Relaxed point defects in ZrS3 (P21/m)

Each is one defect in a periodic cell, named by the atoms that it adds and removes. Nearby atoms may have rearranged, and its site needn't be the most stable one. Unless it was free, the lattice is the bulk crystal's, which may come from another functional.

One Zr vacancy (S36Zr11, charge -2), loosely relaxed in r2SCAN+rVV10:
47
Lattice="3.9781 0 8.9437 10.2942 0 0.0129 0 10.911 0" pbc="T T T"
S 1.686 3.159 1.292
S 1.691 9.564 1.293
S 9.995 3.103 1.372
S 10.001 9.618 1.362
S 1.682 6.369 1.453
S 4.822 6.368 1.541
S 6.877 6.363 1.515
S 9.982 6.37 1.518
S 4.82 2.705 1.578
S 6.88 2.702 1.563
S 4.827 10.022 1.57
S 6.888 10.019 1.56
Zr 5.857 4.544 3.105
Zr 5.859 8.19 3.107
Zr 5.857 0.901 3.189
Zr 10.998 4.454 3.243
Zr 11.003 8.273 3.245
S 3.332 0.914 3.985
S 8.376 0.912 4.013
S 3.289 4.557 3.974
S 8.409 4.561 4.007
S 3.295 8.178 3.975
S 8.412 8.167 4.008
S 11 2.709 4.984
S 5.857 2.774 5.001
S 5.855 6.366 4.975
S 10.993 6.364 5.01
S 5.857 9.956 5.005
S 11.002 10.023 4.987
Zr 3.25 2.699 5.823
Zr 8.456 2.702 5.847
Zr 3.267 6.367 5.848
Zr 3.252 10.035 5.823
Zr 8.456 10.033 5.847
Zr 8.427 6.363 5.889
S 4.314 0.914 7.42
S 9.47 0.911 7.44
S 7.409 4.543 7.442
S 9.465 4.537 7.441
S 12.554 4.539 7.434
S 4.312 4.558 7.367
S 4.307 8.176 7.367
S 7.41 8.194 7.438
S 9.466 8.189 7.44
S 12.548 8.188 7.427
S 7.415 0.914 7.47
S 12.554 0.91 7.462

One Zr vacancy (S36Zr11, charge -4), loosely relaxed in r2SCAN+rVV10:
47
Lattice="3.9781 0 8.9437 10.2942 0 0.0129 0 10.911 0" pbc="T T T"
S 1.813 9.704 1.247
S 1.63 2.73 1.426
S 9.885 2.958 1.375
S 6.881 6.34 1.539
S 4.824 6.375 1.541
S 9.995 6.469 1.544
S 4.797 2.714 1.595
S 6.871 2.665 1.581
S 1.738 6.285 1.555
S 4.802 10.049 1.589
S 6.893 9.996 1.588
S 10.122 10.133 1.566
Zr 10.975 4.429 3.059
Zr 5.848 4.523 3.116
Zr 5.852 8.198 3.113
Zr 11.034 8.312 3.052
Zr 5.842 0.9 3.211
S 3.326 0.9 4.011
S 8.359 0.908 4.034
S 3.29 4.528 3.965
S 8.402 4.547 3.984
S 3.303 8.192 3.982
S 8.42 8.2 3.974
S 10.996 6.37 4.926
S 10.992 2.743 4.974
S 5.852 2.769 5.018
S 5.856 6.364 4.972
S 5.855 9.951 5.022
S 11.014 9.981 4.996
Zr 3.216 2.696 5.819
Zr 8.484 2.704 5.832
Zr 3.231 6.357 5.831
Zr 8.477 6.375 5.835
Zr 3.22 10.032 5.843
Zr 8.495 10.029 5.829
S 4.305 0.918 7.408
S 9.499 0.91 7.43
S 4.274 4.545 7.388
S 12.521 4.544 7.413
S 7.41 4.569 7.402
S 9.464 4.552 7.44
S 4.277 8.164 7.405
S 7.411 8.182 7.389
S 9.464 8.182 7.446
S 12.522 8.163 7.425
S 7.444 0.914 7.473
S 12.55 0.907 7.492

One Zr vacancy (S36Zr11, charge -1, atomic moments summing to 0.6 μB), loosely relaxed in r2SCAN+rVV10:
47
Lattice="3.9781 0 8.9437 10.2942 0 0.0129 0 10.911 0" pbc="T T T"
S 1.653 3.147 1.278
S 1.655 9.565 1.289
S 9.998 3.046 1.421
S 1.668 6.383 1.443
S 9.999 9.63 1.389
S 6.871 2.713 1.545
S 4.816 6.365 1.546
S 6.87 6.363 1.517
S 9.974 6.386 1.53
S 6.874 10.013 1.542
S 4.814 2.714 1.574
S 4.817 10.013 1.567
Zr 5.857 4.542 3.105
Zr 5.858 8.192 3.107
Zr 5.859 0.904 3.172
Zr 11 4.475 3.289
Zr 11 8.248 3.299
S 3.324 0.92 3.969
S 8.388 0.909 3.985
S 3.288 4.57 3.977
S 8.41 4.571 4.012
S 3.29 8.165 3.98
S 8.41 8.155 4.017
S 11.005 2.721 4.979
S 5.859 2.766 4.988
S 5.857 6.366 4.973
S 10.994 6.36 5.045
S 5.857 9.966 4.99
S 11.002 10.017 4.981
Zr 3.253 2.706 5.809
Zr 8.454 2.698 5.831
Zr 3.25 10.041 5.802
Zr 8.452 10.03 5.834
Zr 3.279 6.367 5.857
Zr 8.417 6.365 5.902
S 4.347 4.554 7.344
S 4.338 8.186 7.341
S 4.309 0.914 7.408
S 7.411 0.912 7.447
S 9.468 0.909 7.43
S 12.546 0.916 7.438
S 9.47 4.529 7.42
S 9.468 8.192 7.427
S 7.415 4.53 7.466
S 12.591 4.534 7.474
S 7.413 8.207 7.463
S 12.582 8.202 7.453

One Zr vacancy (S36Zr11, charge -3, atomic moments summing to 0.7 μB), loosely relaxed in r2SCAN+rVV10:
47
Lattice="3.9781 0 8.9437 10.2942 0 0.0129 0 10.911 0" pbc="T T T"
S 1.701 2.874 1.345
S 1.696 9.874 1.364
S 9.986 9.91 1.446
S 9.993 2.804 1.452
S 1.72 6.372 1.53
S 4.823 6.368 1.545
S 6.879 6.365 1.534
S 4.814 2.698 1.589
S 6.874 2.701 1.571
S 9.979 6.362 1.551
S 4.816 10.025 1.583
S 6.877 10.022 1.569
Zr 11.001 4.446 3.105
Zr 5.854 4.534 3.108
Zr 5.854 8.199 3.112
Zr 10.999 8.282 3.108
Zr 5.85 0.902 3.207
S 3.331 0.91 4.01
S 8.368 0.91 4.028
S 3.291 4.539 3.966
S 8.413 4.542 3.989
S 3.291 8.194 3.969
S 8.415 8.185 3.993
S 10.998 6.365 4.944
S 11.003 2.74 4.967
S 5.857 2.773 5.007
S 5.858 6.365 4.97
S 5.856 9.957 5.011
S 11.003 9.991 4.97
Zr 3.226 2.703 5.823
Zr 8.483 2.705 5.835
Zr 3.241 6.366 5.836
Zr 3.227 10.029 5.826
Zr 8.481 10.031 5.838
Zr 8.468 6.363 5.859
S 4.3 0.913 7.402
S 9.494 0.911 7.435
S 9.473 4.544 7.44
S 12.535 4.55 7.435
S 4.29 4.558 7.377
S 7.419 4.551 7.418
S 4.287 8.176 7.38
S 7.418 8.184 7.415
S 9.471 8.182 7.437
S 12.532 8.176 7.429
S 7.44 0.915 7.461
S 12.543 0.91 7.469

One S vacancy (S35Zr12, charge +2), loosely relaxed in r2SCAN+rVV10:
47
Lattice="3.9781 0 8.9437 10.2942 0 0.0129 0 10.911 0" pbc="T T T"
S 1.733 2.679 1.538
S 6.855 2.77 1.467
S 9.969 2.773 1.506
S 1.734 6.368 1.523
S 4.803 6.364 1.528
S 6.86 6.363 1.515
S 6.858 9.956 1.471
S 9.974 9.965 1.496
S 1.738 10.056 1.542
S 4.8 2.679 1.563
S 9.97 6.369 1.56
S 4.804 10.049 1.558
Zr 6.012 0.91 3.029
Zr 10.834 0.909 3.048
Zr 11.004 4.547 3.102
Zr 5.839 4.554 3.086
Zr 5.845 8.17 3.085
Zr 11.01 8.188 3.104
S 8.423 0.91 3.955
S 3.274 4.498 4.005
S 8.419 4.525 3.987
S 3.278 8.231 4.005
S 8.423 8.206 3.985
S 5.751 2.66 4.931
S 11.104 2.657 4.941
S 5.747 10.073 4.923
S 11.098 10.075 4.948
S 5.838 6.364 4.959
S 11.008 6.366 4.971
Zr 3.277 6.364 5.846
Zr 8.421 2.736 5.859
Zr 8.415 6.369 5.85
Zr 8.417 9.997 5.858
Zr 3.277 2.844 5.993
Zr 3.276 9.895 5.987
S 4.309 0.909 7.395
S 7.394 0.911 7.408
S 9.449 0.91 7.401
S 12.538 0.915 7.421
S 7.403 4.533 7.422
S 9.459 4.534 7.401
S 7.4 8.201 7.422
S 9.456 8.2 7.404
S 4.323 4.598 7.473
S 12.55 4.596 7.51
S 4.32 8.134 7.47
S 12.547 8.136 7.509

One S vacancy (S35Zr12, charge +1, atomic moments summing to 0.4 μB), relaxed in r2SCAN+rVV10:
47
Lattice="3.9781 0 8.9437 10.2942 0 0.0129 0 10.911 0" pbc="T T T"
S 6.85 2.743 1.484
S 9.973 2.747 1.519
S 1.724 6.368 1.509
S 4.816 6.365 1.529
S 6.871 6.364 1.519
S 6.855 9.983 1.488
S 9.979 9.987 1.515
S 1.739 2.683 1.553
S 4.793 2.683 1.58
S 9.962 6.369 1.551
S 1.743 10.05 1.558
S 4.798 10.047 1.575
Zr 5.945 0.908 3.091
Zr 10.901 0.911 3.103
Zr 5.847 4.545 3.086
Zr 11.002 4.545 3.096
Zr 5.847 8.183 3.088
Zr 11.003 8.186 3.098
S 8.422 0.91 3.971
S 3.276 4.518 3.981
S 8.423 4.531 3.989
S 3.276 8.212 3.979
S 8.421 8.2 3.989
S 5.795 2.691 4.955
S 11.057 2.692 4.963
S 5.844 6.365 4.961
S 11.004 6.367 4.971
S 5.792 10.041 4.953
S 11.052 10.043 4.965
Zr 3.276 6.368 5.848
Zr 8.421 2.73 5.862
Zr 3.276 2.773 5.904
Zr 8.421 6.367 5.855
Zr 3.274 9.958 5.9
Zr 8.419 10.004 5.863
S 4.307 0.907 7.392
S 7.395 0.912 7.429
S 9.45 0.911 7.42
S 12.542 0.911 7.416
S 7.402 4.543 7.432
S 9.457 4.542 7.411
S 4.318 4.556 7.422
S 4.314 8.176 7.427
S 7.399 8.191 7.43
S 9.454 8.191 7.413
S 12.551 4.557 7.461
S 12.547 8.179 7.457

One interstitial Zr atom (S36Zr13, charge +2), loosely relaxed in r2SCAN+rVV10:
49
Lattice="3.9781 0 8.9437 10.2942 0 0.0129 0 10.911 0" pbc="T T T"
Zr 3.286 8.192 1.194
S 1.685 6.28 1.415
S 4.884 6.279 1.441
S 1.683 10.087 1.409
S 4.879 10.093 1.437
S 1.704 2.73 1.495
S 4.847 2.729 1.533
S 6.903 2.727 1.506
S 9.942 2.727 1.516
S 7.003 6.401 1.583
S 9.861 6.405 1.577
S 7.015 9.958 1.585
S 9.842 9.956 1.588
Zr 5.888 0.937 3.093
Zr 10.976 0.938 3.089
Zr 5.885 4.514 3.099
Zr 10.977 4.512 3.096
Zr 5.944 8.186 3.135
Zr 10.906 8.185 3.142
S 3.279 0.908 3.937
S 3.277 4.547 3.938
S 3.273 8.184 3.868
S 8.431 0.932 4.001
S 8.432 4.528 4.002
S 8.414 8.182 4.085
S 5.863 2.728 4.972
S 10.992 2.725 4.971
S 5.848 6.353 4.966
S 10.996 6.351 4.965
S 5.847 10.017 4.965
S 10.996 10.017 4.965
Zr 3.274 2.728 5.827
Zr 3.27 6.331 5.835
Zr 3.271 10.039 5.835
Zr 8.424 2.729 5.892
Zr 8.42 6.297 5.868
Zr 8.42 10.076 5.861
S 4.312 0.915 7.387
S 9.469 0.919 7.441
S 12.55 0.911 7.421
S 4.309 4.544 7.387
S 9.465 4.534 7.447
S 12.547 4.549 7.418
S 4.283 8.183 7.364
S 9.418 8.184 7.437
S 12.52 8.187 7.351
S 7.41 0.919 7.482
S 7.405 4.543 7.479
S 7.339 8.188 7.482

One interstitial Zr atom (S36Zr13, charge +4), loosely relaxed in r2SCAN+rVV10:
49
Lattice="3.9781 0 8.9437 10.2942 0 0.0129 0 10.911 0" pbc="T T T"
Zr 3.364 8.174 0.738
S 1.745 6.294 1.426
S 1.754 10.06 1.432
S 1.771 2.724 1.546
S 4.856 2.726 1.546
S 6.914 2.72 1.544
S 6.886 6.403 1.525
S 6.889 9.953 1.539
S 4.848 10.087 1.534
S 10.009 2.729 1.579
S 4.845 6.279 1.563
S 10.001 6.418 1.623
S 10.01 9.938 1.604
Zr 5.884 0.981 3.159
Zr 11.047 0.967 3.167
Zr 5.888 4.465 3.158
Zr 11.048 4.484 3.172
Zr 5.916 8.178 3.224
Zr 11.035 8.181 3.245
S 3.32 8.182 3.95
S 3.305 0.928 4.015
S 8.464 0.946 3.977
S 3.309 4.523 4.017
S 8.46 4.512 3.982
S 8.469 8.182 4.048
S 5.892 2.724 5.04
S 11.021 2.724 5.04
S 5.882 6.319 4.984
S 11.029 6.346 5.033
S 5.874 10.04 4.98
S 11.025 10.018 5.03
Zr 8.458 6.241 5.824
Zr 8.459 10.133 5.811
Zr 3.303 2.724 5.932
Zr 8.453 2.728 5.916
Zr 3.306 6.325 5.901
Zr 3.299 10.041 5.9
S 7.185 8.198 7.192
S 9.499 0.919 7.444
S 9.505 4.535 7.442
S 12.518 8.18 7.394
S 4.352 0.908 7.463
S 7.438 0.893 7.481
S 12.589 0.895 7.513
S 4.357 4.55 7.459
S 7.443 4.566 7.492
S 12.594 4.555 7.513
S 4.277 8.187 7.473
S 9.228 8.176 7.645

One interstitial Zr atom (S36Zr13, charge -2), loosely relaxed in r2SCAN+rVV10:
49
Lattice="3.9781 0 8.9437 10.2942 0 0.0129 0 10.911 0" pbc="T T T"
Zr 3.47 8.181 0.637
S 1.69 2.722 1.48
S 4.903 2.73 1.529
S 6.954 2.722 1.515
S 9.936 2.732 1.532
S 1.828 6.426 1.494
S 1.822 9.936 1.492
S 4.825 6.356 1.573
S 9.594 6.36 1.646
S 4.818 10.014 1.571
S 9.592 10.007 1.645
S 7.33 6.349 1.663
S 7.33 10.018 1.66
Zr 10.977 0.848 3.045
Zr 10.978 4.603 3.048
Zr 6.036 8.186 3.014
Zr 10.889 8.184 2.992
Zr 5.934 0.874 3.069
Zr 5.937 4.581 3.067
S 3.282 0.897 3.943
S 3.283 4.558 3.944
S 3.289 8.185 3.942
S 8.443 0.903 4.094
S 8.445 4.555 4.095
S 8.443 8.185 4.119
S 5.876 2.729 4.937
S 10.992 2.724 4.912
S 5.851 6.352 4.932
S 10.976 6.367 4.944
S 5.848 10.013 4.932
S 10.973 10 4.946
Zr 3.273 2.727 5.783
Zr 8.427 2.729 5.895
Zr 3.234 6.413 5.851
Zr 3.231 9.956 5.851
Zr 8.388 6.424 6.012
Zr 8.389 9.95 6.01
S 6.779 8.19 7.188
S 12.342 8.186 7.335
S 4.298 0.907 7.362
S 12.54 0.937 7.401
S 4.3 4.546 7.359
S 12.543 4.525 7.4
S 4.291 8.185 7.37
S 7.403 0.932 7.536
S 9.458 0.915 7.481
S 7.408 4.537 7.542
S 9.464 4.542 7.473
S 9.545 8.184 7.523

One interstitial Zr atom (S36Zr13, charge -4), loosely relaxed in r2SCAN+rVV10:
49
Lattice="3.9781 0 8.9437 10.2942 0 0.0129 0 10.911 0" pbc="T T T"
Zr 3.5 8.185 0.615
S 1.665 2.727 1.512
S 6.921 2.727 1.534
S 1.838 6.432 1.535
S 1.829 9.924 1.528
S 4.876 2.733 1.572
S 9.914 2.731 1.572
S 4.784 6.346 1.616
S 9.563 6.359 1.648
S 4.787 10.026 1.608
S 9.559 10.008 1.643
S 7.318 6.345 1.66
S 7.323 10.019 1.655
Zr 5.999 8.187 3.024
Zr 10.878 8.181 3.003
Zr 5.918 0.84 3.092
Zr 10.956 0.811 3.069
Zr 5.915 4.609 3.092
Zr 10.956 4.636 3.076
S 3.255 0.887 3.983
S 3.254 4.558 3.982
S 3.257 8.185 4.002
S 8.423 0.876 4.124
S 8.421 4.566 4.119
S 8.42 8.176 4.135
S 10.966 2.729 4.93
S 5.85 2.735 4.958
S 5.819 6.365 4.963
S 10.949 6.388 4.98
S 5.82 10.011 4.968
S 10.948 9.983 4.981
Zr 3.244 2.73 5.805
Zr 8.404 2.734 5.906
Zr 3.207 6.425 5.878
Zr 3.205 9.946 5.88
Zr 8.354 6.445 6.041
Zr 8.356 9.925 6.036
S 6.745 8.182 7.201
S 4.269 0.908 7.399
S 12.513 0.94 7.437
S 4.27 4.538 7.398
S 12.514 4.526 7.435
S 4.265 8.18 7.419
S 12.326 8.188 7.406
S 9.428 0.911 7.513
S 9.432 4.537 7.515
S 7.377 0.936 7.553
S 7.38 4.523 7.562
S 9.52 8.179 7.596

One interstitial Zr atom (S36Zr13, charge +3, atomic moments summing to 0.6 μB), loosely relaxed in r2SCAN+rVV10:
49
Lattice="3.9781 0 8.9437 10.2942 0 0.0129 0 10.911 0" pbc="T T T"
Zr 3.286 8.187 1.123
S 1.667 6.27 1.399
S 4.89 6.261 1.434
S 1.658 10.094 1.384
S 4.89 10.109 1.431
S 1.713 2.729 1.502
S 4.842 2.727 1.534
S 6.9 2.728 1.513
S 9.95 2.727 1.527
S 6.951 6.406 1.563
S 9.901 6.407 1.572
S 6.952 9.958 1.563
S 9.892 9.953 1.581
Zr 5.881 0.961 3.116
Zr 10.986 0.959 3.113
Zr 5.879 4.493 3.117
Zr 10.985 4.495 3.115
Zr 5.925 8.182 3.17
Zr 10.925 8.182 3.18
S 3.279 0.915 3.947
S 3.278 4.542 3.947
S 3.274 8.185 3.856
S 8.434 0.937 3.987
S 8.432 4.523 3.988
S 8.414 8.183 4.048
S 5.863 2.728 4.992
S 10.993 2.727 4.99
S 5.848 6.346 4.968
S 10.996 6.347 4.973
S 5.849 10.021 4.966
S 10.997 10.019 4.972
Zr 3.271 6.325 5.843
Zr 3.272 10.044 5.843
Zr 8.421 10.087 5.845
Zr 3.275 2.73 5.851
Zr 8.425 2.73 5.895
Zr 8.42 6.285 5.851
S 4.315 0.914 7.399
S 9.469 0.915 7.435
S 12.551 0.908 7.438
S 4.312 4.549 7.402
S 9.466 4.541 7.438
S 12.549 4.551 7.437
S 4.294 8.185 7.354
S 9.414 8.185 7.412
S 12.53 8.184 7.364
S 7.408 0.914 7.472
S 7.405 4.547 7.472
S 7.332 8.188 7.459

One interstitial Zr atom (S36Zr13, charge +1, atomic moments summing to 0.6 μB), loosely relaxed in r2SCAN+rVV10:
49
Lattice="3.9781 0 8.9437 10.2942 0 0.0129 0 10.911 0" pbc="T T T"
Zr 3.285 8.251 1.13
S 1.681 2.723 1.489
S 4.866 2.722 1.531
S 6.919 2.739 1.501
S 9.923 2.742 1.51
S 1.685 6.316 1.477
S 4.87 6.311 1.511
S 1.728 10.041 1.518
S 7.069 6.361 1.575
S 9.78 6.359 1.572
S 4.817 10.059 1.554
S 7.307 9.997 1.667
S 9.534 9.997 1.659
Zr 5.926 0.905 3.067
Zr 10.931 0.903 3.056
Zr 5.894 4.523 3.105
Zr 10.966 4.523 3.1
Zr 6.013 8.221 3.062
Zr 10.83 8.219 3.061
S 3.276 0.909 3.928
S 3.276 4.538 3.927
S 3.27 8.173 3.865
S 8.432 0.963 4.039
S 8.432 4.514 4.018
S 8.416 8.168 4.094
S 5.861 6.366 4.946
S 10.988 6.367 4.945
S 5.867 2.716 4.965
S 10.989 2.713 4.96
S 5.866 10.011 4.96
S 10.981 10.009 4.958
Zr 3.275 2.718 5.81
Zr 3.273 6.337 5.802
Zr 3.272 10.029 5.8
Zr 8.425 2.73 5.92
Zr 8.426 6.287 5.859
Zr 8.427 10.081 5.858
S 4.294 8.18 7.333
S 12.533 8.181 7.347
S 4.308 0.903 7.373
S 12.548 0.901 7.396
S 4.317 4.544 7.359
S 12.555 4.547 7.399
S 7.343 8.188 7.445
S 9.424 8.18 7.417
S 7.407 0.908 7.494
S 9.468 0.911 7.464
S 9.474 4.544 7.458
S 7.411 4.555 7.499

One interstitial Zr atom (S36Zr13, charge -1, atomic moments summing to 0.6 μB), loosely relaxed in r2SCAN+rVV10:
49
Lattice="3.9781 0 8.9437 10.2942 0 0.0129 0 10.911 0" pbc="T T T"
Zr 3.383 8.182 0.875
S 1.678 2.728 1.484
S 4.891 2.729 1.531
S 6.943 2.725 1.501
S 9.923 2.728 1.522
S 1.785 6.381 1.518
S 1.784 9.981 1.518
S 4.827 6.335 1.574
S 9.564 6.356 1.644
S 4.826 10.033 1.569
S 9.56 10.009 1.647
S 7.323 6.351 1.66
S 7.321 10.013 1.66
Zr 6.042 8.183 3.014
Zr 10.848 8.183 2.991
Zr 5.933 0.889 3.072
Zr 10.957 0.869 3.054
Zr 5.934 4.568 3.07
Zr 10.955 4.584 3.057
S 3.281 0.911 3.928
S 3.279 4.546 3.928
S 3.292 8.184 3.888
S 8.44 0.928 4.075
S 8.44 4.53 4.076
S 8.435 8.183 4.12
S 5.874 2.73 4.946
S 10.992 2.725 4.929
S 5.866 6.357 4.94
S 10.977 6.374 4.948
S 5.864 10.009 4.938
S 10.975 9.993 4.948
Zr 3.276 2.729 5.79
Zr 3.263 6.378 5.801
Zr 3.261 9.991 5.801
Zr 8.428 2.73 5.912
Zr 8.402 10.012 5.948
Zr 8.404 6.361 5.953
S 4.306 8.185 7.333
S 6.966 8.188 7.297
S 12.437 8.185 7.3
S 4.306 0.905 7.357
S 12.548 0.915 7.384
S 12.554 4.547 7.389
S 4.312 4.553 7.351
S 7.407 0.923 7.529
S 9.465 0.914 7.477
S 7.413 4.541 7.535
S 9.471 4.541 7.474
S 9.447 8.185 7.52

One interstitial Zr atom (S36Zr13, charge -3, atomic moments summing to 0.6 μB), loosely relaxed in r2SCAN+rVV10:
49
Lattice="3.9781 0 8.9437 10.2942 0 0.0129 0 10.911 0" pbc="T T T"
Zr 3.492 8.183 0.618
S 1.691 2.725 1.486
S 4.902 2.733 1.535
S 6.951 2.725 1.514
S 9.937 2.733 1.537
S 1.843 6.429 1.501
S 1.837 9.931 1.497
S 7.332 6.348 1.648
S 4.816 6.35 1.579
S 9.59 6.361 1.633
S 4.815 10.021 1.574
S 7.333 10.018 1.643
S 9.587 10.007 1.631
Zr 10.978 0.831 3.044
Zr 10.978 4.621 3.049
Zr 6.027 8.186 3.008
Zr 10.893 8.182 2.983
Zr 5.937 0.859 3.068
Zr 5.937 4.595 3.067
S 3.281 0.893 3.949
S 3.28 4.559 3.949
S 3.287 8.184 3.955
S 8.445 0.89 4.095
S 8.444 4.561 4.093
S 8.442 8.181 4.112
S 5.874 2.733 4.935
S 10.99 2.727 4.908
S 5.846 6.359 4.935
S 10.974 6.38 4.947
S 5.846 10.013 4.937
S 10.973 9.99 4.948
Zr 3.271 2.73 5.78
Zr 8.427 2.732 5.886
Zr 3.233 6.421 5.85
Zr 3.231 9.949 5.851
Zr 8.385 6.436 6.011
Zr 8.386 9.937 6.007
S 6.778 8.186 7.184
S 4.295 0.907 7.365
S 12.538 0.937 7.402
S 4.297 4.545 7.362
S 12.541 4.527 7.403
S 4.294 8.182 7.379
S 12.345 8.187 7.356
S 7.403 0.932 7.53
S 9.457 0.913 7.481
S 7.408 4.532 7.538
S 9.462 4.541 7.477
S 9.55 8.182 7.54

One interstitial S atom (S37Zr12, charge +2), loosely relaxed in r2SCAN+rVV10:
49
Lattice="3.9781 0 8.9437 10.2942 0 0.0129 0 10.911 0" pbc="T T T"
S 1.177 10 0.491
S 6.897 2.734 1.531
S 6.897 6.351 1.537
S 4.915 10.003 1.516
S 6.991 9.995 1.541
S 9.728 10.006 1.543
S 1.73 2.676 1.582
S 4.842 2.723 1.565
S 9.968 2.694 1.616
S 1.733 6.427 1.585
S 4.843 6.366 1.567
S 9.969 6.401 1.61
S 2.367 10.005 2.087
Zr 5.913 0.902 3.093
Zr 5.875 4.541 3.118
Zr 10.994 4.555 3.121
Zr 5.91 8.186 3.097
Zr 10.992 0.952 3.243
Zr 10.992 8.146 3.246
S 3.323 0.914 4.048
S 8.451 0.904 4.042
S 3.271 4.544 4.007
S 8.438 4.549 4.038
S 8.452 8.19 4.045
S 3.323 8.163 4.057
S 5.85 2.721 5.004
S 11.002 2.753 5.044
S 5.849 6.365 5.006
S 5.868 10.002 4.997
S 11.01 6.347 5.051
S 11.012 10.006 5.069
Zr 8.403 2.743 5.93
Zr 3.276 2.764 5.889
Zr 3.291 6.311 5.898
Zr 8.409 6.357 5.932
Zr 3.295 10 5.906
Zr 8.422 10.004 5.941
S 4.309 0.942 7.457
S 7.393 0.913 7.507
S 9.447 0.917 7.485
S 12.561 0.896 7.51
S 4.323 4.542 7.463
S 9.45 4.548 7.48
S 12.56 4.54 7.509
S 7.396 4.553 7.51
S 4.32 8.163 7.462
S 7.4 8.186 7.511
S 9.453 8.181 7.484
S 12.578 8.183 7.536

One interstitial S atom (S37Zr12, charge +4), loosely relaxed in r2SCAN+rVV10:
49
Lattice="3.9781 0 8.9437 10.2942 0 0.0129 0 10.911 0" pbc="T T T"
S 5.034 5.817 0.849
S 4.769 10.182 1.287
S 1.662 6.374 1.439
S 1.594 10.017 1.428
S 1.719 2.733 1.485
S 6.87 2.695 1.533
S 9.955 2.738 1.51
S 9.9 6.349 1.469
S 9.845 10.066 1.51
S 4.815 2.583 1.554
S 6.817 6.404 1.646
S 6.773 10.035 1.594
S 4.034 8.326 1.978
Zr 10.996 4.556 3.041
Zr 10.881 8.194 2.998
Zr 10.978 0.934 3.072
Zr 5.864 4.434 3.099
Zr 5.826 0.945 3.187
Zr 6.071 8.157 3.57
S 8.405 0.779 3.927
S 3.319 4.614 3.936
S 3.116 8.283 3.855
S 3.262 0.905 3.989
S 8.442 4.563 3.996
S 8.476 8.156 4.011
S 10.975 10.005 4.949
S 5.882 2.735 5.035
S 11 2.783 4.986
S 11.026 6.375 4.952
S 5.881 6.245 5.097
S 5.814 10.07 5.105
Zr 8.472 2.549 5.645
Zr 3.27 2.74 5.854
Zr 3.286 6.321 5.909
Zr 8.529 6.358 5.924
Zr 8.46 9.988 5.936
Zr 3.219 10.09 5.94
S 7.413 0.904 7.397
S 9.468 1.009 7.419
S 7.618 4.412 7.408
S 4.327 4.545 7.424
S 4.29 8.21 7.398
S 12.526 8.176 7.405
S 4.269 0.967 7.463
S 12.505 0.968 7.472
S 12.564 4.545 7.462
S 7.455 8.111 7.473
S 9.516 8.24 7.463
S 9.543 4.797 7.989

One interstitial S atom (S37Zr12, charge -2), loosely relaxed in r2SCAN+rVV10:
49
Lattice="3.9781 0 8.9437 10.2942 0 0.0129 0 10.911 0" pbc="T T T"
S 1.682 7.389 0.569
S 9.998 10.004 1.444
S 6.827 2.746 1.501
S 9.85 2.677 1.531
S 4.774 2.758 1.533
S 4.825 10.001 1.508
S 6.88 10.05 1.519
S 1.602 2.765 1.553
S 7.101 6.345 1.612
S 4.792 6.379 1.566
S 1.73 10.27 1.56
S 9.569 6.211 1.716
S 2.206 6.045 1.922
Zr 11.048 8.052 2.879
Zr 5.887 8.145 3.036
Zr 5.809 0.935 3.095
Zr 10.905 0.947 3.147
Zr 5.84 4.609 3.067
Zr 10.81 4.584 3.104
S 3.269 8.215 3.943
S 3.234 0.992 3.962
S 8.359 0.962 3.993
S 3.263 4.536 4.035
S 8.431 8.197 3.966
S 8.331 4.528 4.075
S 5.827 10.027 4.924
S 10.962 9.956 4.883
S 5.808 2.746 4.981
S 10.942 2.743 5.031
S 5.834 6.399 4.977
S 10.971 6.393 4.973
Zr 3.242 6.409 5.827
Zr 8.434 10.02 5.793
Zr 3.195 10.06 5.758
Zr 8.373 2.747 5.919
Zr 3.239 2.779 5.889
Zr 8.42 6.4 5.852
S 4.312 8.323 7.198
S 7.451 8.249 7.345
S 4.256 0.916 7.389
S 7.372 0.891 7.438
S 9.429 0.899 7.433
S 12.495 0.932 7.421
S 4.276 4.625 7.435
S 9.502 8.226 7.369
S 7.369 4.606 7.483
S 9.422 4.572 7.452
S 12.518 4.602 7.459
S 12.572 8.23 7.458

One interstitial S atom (S37Zr12, charge -4), loosely relaxed in r2SCAN+rVV10:
49
Lattice="3.9781 0 8.9437 10.2942 0 0.0129 0 10.911 0" pbc="T T T"
S 4.662 7.5 0.676
S 6.822 9.989 1.441
S 1.737 2.748 1.508
S 6.932 2.675 1.495
S 9.974 2.733 1.528
S 1.715 6.35 1.542
S 1.712 9.986 1.467
S 9.953 10.052 1.5
S 4.807 10.332 1.547
S 4.889 2.779 1.601
S 9.713 6.341 1.587
S 7.192 6.244 1.679
S 4.258 6.041 1.957
Zr 5.743 8.063 2.893
Zr 10.933 8.14 3.023
Zr 11.021 0.912 3.099
Zr 5.998 4.607 3.082
Zr 10.965 4.611 3.072
Zr 5.92 0.942 3.159
S 8.398 8.231 3.927
S 3.29 0.928 4.006
S 8.466 0.96 4.011
S 3.241 8.203 3.954
S 3.251 4.521 4.068
S 8.481 4.542 4.078
S 5.85 6.364 4.937
S 10.996 6.384 4.936
S 5.843 9.978 4.862
S 11.012 10.022 4.878
S 11.016 2.736 4.975
S 5.881 2.755 5.016
Zr 3.287 2.737 5.866
Zr 8.451 2.765 5.901
Zr 3.288 6.456 5.915
Zr 8.417 6.518 5.893
Zr 3.3 9.924 5.885
Zr 8.411 9.949 5.867
S 9.756 8.289 7.129
S 7.079 8.239 7.161
S 4.559 8.195 7.284
S 12.338 8.212 7.287
S 4.333 0.906 7.411
S 9.478 0.927 7.426
S 4.302 4.553 7.449
S 7.426 0.934 7.456
S 12.574 0.901 7.454
S 7.419 4.603 7.457
S 9.468 4.624 7.465
S 12.546 4.558 7.46
